Relaxed structures from a DFT study of SiH2Cl2 adsorbed on a free monolayer of WSe2

They can include metastable forms and reference structures, such as a clean host or a free molecule. Learned potentials proposed many of the starting structures, and made any amorphous part.

A slab (Cl2H2Se32SiW16), relaxed in r2SCAN+rVV10 with the first atom held:
53
Lattice="13.1999 0 0 -6.5999 11.4314 0 0 0 24" pbc="T T F"
Se 1.65 0.953 5
Se 4.949 0.954 4.999
Se 8.249 0.954 4.998
Se 11.55 0.954 4.998
Se -0.001 3.811 4.998
Se 3.299 3.811 4.999
Se 6.599 3.812 4.999
Se 9.899 3.812 4.998
Se -1.651 6.67 4.998
Se 1.648 6.669 4.998
Se 4.949 6.669 4.999
Se 8.248 6.67 4.999
Se -3.301 9.527 4.999
Se -0.001 9.527 4.998
Se 3.299 9.528 4.998
Se 6.6 9.527 4.999
W -0.001 1.906 6.664
W 3.3 1.906 6.664
W 6.599 1.906 6.663
W 9.899 1.906 6.662
W -1.651 4.764 6.662
W 1.649 4.763 6.662
W 4.949 4.764 6.664
W 8.249 4.764 6.663
W -3.301 7.622 6.663
W -0.002 7.622 6.663
W 3.299 7.622 6.661
W 6.599 7.622 6.664
W -4.95 10.479 6.664
W -1.651 10.48 6.662
W 1.648 10.481 6.663
W 4.95 10.48 6.662
Se 1.649 0.954 8.328
Se 4.95 0.953 8.328
Se 8.249 0.955 8.327
Se 11.548 0.953 8.328
Se -0.001 3.812 8.328
Se 3.298 3.812 8.328
Se 6.599 3.811 8.328
Se 9.899 3.811 8.327
Se -1.652 6.669 8.327
Se 1.649 6.669 8.325
Se 4.947 6.67 8.328
Se 8.249 6.67 8.328
Se -3.3 9.527 8.329
Se -0.001 9.528 8.327
Se 3.3 9.528 8.325
Se 6.599 9.528 8.328
H 2.811 7.907 11.134
Cl 0.004 7.596 11.672
Cl 1.681 10.495 11.673
Si 1.804 8.489 12.041
H 2.135 8.298 13.463

A slab (Cl2H2Se32SiW16), relaxed in r2SCAN+rVV10 with the first atom held:
53
Lattice="13.1999 0 0 -6.5999 11.4314 0 0 0 24" pbc="T T F"
Se 1.65 0.953 5
Se 4.951 0.953 5.002
Se 8.251 0.953 5.004
Se 11.549 0.953 5.002
Se 0 3.811 5.003
Se 3.3 3.811 5.003
Se 6.6 3.811 5.004
Se 9.899 3.811 5.002
Se -1.65 6.669 5
Se 1.65 6.669 5.003
Se 4.949 6.668 5.004
Se 8.249 6.668 5.002
Se -3.3 9.527 5
Se 0.001 9.527 5.002
Se 3.3 9.526 5.004
Se 6.598 9.526 5.002
W 0 1.903 6.666
W 3.3 1.905 6.665
W 6.6 1.906 6.668
W 9.901 1.906 6.668
W -1.652 4.765 6.666
W 1.651 4.764 6.667
W 4.95 4.763 6.668
W 8.25 4.763 6.668
W -3.3 7.622 6.664
W -0.001 7.621 6.665
W 3.3 7.621 6.669
W 6.6 7.621 6.668
W -4.95 10.479 6.664
W -1.65 10.479 6.666
W 1.65 10.479 6.668
W 4.95 10.48 6.668
Se 1.652 0.95 8.329
Se 4.949 0.953 8.331
Se 8.251 0.953 8.332
Se 11.551 0.953 8.334
Se -0.002 3.81 8.324
Se 3.299 3.809 8.332
Se 6.601 3.811 8.332
Se 9.901 3.812 8.334
Se -1.652 6.671 8.329
Se 1.648 6.669 8.333
Se 4.95 6.669 8.333
Se 8.251 6.669 8.331
Se -3.3 9.526 8.33
Se -0.001 9.526 8.331
Se 3.3 9.527 8.333
Se 6.601 9.527 8.331
H 1.478 4.645 11.074
Cl 0.354 2.069 11.699
Cl -1.313 4.969 11.702
Si 0.499 4.081 12.02
H 0.879 4.298 13.426

A slab (Cl2H2Se32SiW16), relaxed in r2SCAN+rVV10 with the first atom held:
53
Lattice="13.1999 0 0 -6.5999 11.4314 0 0 0 24" pbc="T T F"
Se 1.65 0.953 5
Se 4.951 0.953 5.003
Se 8.25 0.954 5.005
Se 11.55 0.954 5.003
Se 0.001 3.812 5.004
Se 3.301 3.811 5.003
Se 6.601 3.811 5.003
Se 9.902 3.812 5.005
Se -1.649 6.669 5.005
Se 1.65 6.67 5.003
Se 4.951 6.669 5.001
Se 8.252 6.669 5.003
Se -3.298 9.526 5.003
Se 0 9.528 5.004
Se 3.3 9.528 5.003
Se 6.6 9.527 5.001
W 0.001 1.906 6.667
W 3.3 1.903 6.667
W 6.6 1.907 6.669
W 9.901 1.907 6.669
W -1.648 4.764 6.67
W 1.65 4.765 6.667
W 4.953 4.766 6.667
W 8.251 4.764 6.668
W -3.299 7.622 6.668
W 0 7.623 6.668
W 3.302 7.622 6.666
W 6.6 7.622 6.666
W -4.95 10.479 6.664
W -1.65 10.481 6.669
W 1.65 10.48 6.668
W 4.951 10.48 6.667
Se 1.649 0.95 8.329
Se 4.949 0.955 8.335
Se 8.25 0.954 8.333
Se 11.552 0.953 8.332
Se 0.003 3.81 8.334
Se 3.302 3.811 8.325
Se 6.601 3.812 8.333
Se 9.9 3.812 8.333
Se -1.649 6.67 8.334
Se 1.652 6.671 8.332
Se 4.951 6.671 8.331
Se 8.249 6.669 8.332
Se -3.3 9.528 8.332
Se 0 9.528 8.333
Se 3.301 9.527 8.332
Se 6.601 9.527 8.331
H 1.998 4.944 11.085
Cl 2.681 2.223 11.729
Cl 4.812 4.802 11.684
Si 2.881 4.233 12.028
H 2.558 4.526 13.434

A slab (Cl2H2Se32SiW16), relaxed in r2SCAN+rVV10 with the first atom held:
53
Lattice="13.1999 0 0 -6.5999 11.4314 0 0 0 24" pbc="T T F"
Se 1.65 0.953 5
Se 4.949 0.955 5.002
Se 8.248 0.953 5.003
Se 11.547 0.953 5.001
Se -0.002 3.811 5
Se 3.298 3.811 5.002
Se 6.599 3.811 5.003
Se 9.898 3.811 5.003
Se -1.651 6.669 5.002
Se 1.648 6.669 5.002
Se 4.95 6.668 5.002
Se 8.25 6.668 5.002
Se -3.302 9.526 5.001
Se -0.001 9.528 5.001
Se 3.298 9.527 5.001
Se 6.599 9.527 5.001
W -0.002 1.905 6.664
W 3.298 1.907 6.667
W 6.599 1.906 6.668
W 9.899 1.906 6.667
W -1.651 4.764 6.666
W 1.648 4.762 6.666
W 4.948 4.763 6.667
W 8.249 4.764 6.668
W -3.3 7.621 6.667
W -0.003 7.623 6.666
W 3.3 7.623 6.665
W 6.601 7.622 6.665
W -4.951 10.48 6.666
W -1.652 10.48 6.665
W 1.649 10.479 6.667
W 4.948 10.479 6.666
Se 1.648 0.954 8.33
Se 4.948 0.953 8.331
Se 8.249 0.953 8.332
Se 11.549 0.953 8.33
Se -0.003 3.808 8.329
Se 3.297 3.812 8.334
Se 6.598 3.811 8.332
Se 9.899 3.811 8.332
Se -1.65 6.669 8.334
Se 1.648 6.669 8.325
Se 4.951 6.669 8.329
Se 8.249 6.669 8.332
Se -3.301 9.527 8.331
Se -0.004 9.529 8.33
Se 3.299 9.526 8.333
Se 6.599 9.527 8.33
H 3.421 6.597 11.134
Cl 1.042 5.099 11.746
Cl 1.294 8.439 11.727
Si 2.286 6.686 12.07
H 2.708 6.664 13.481
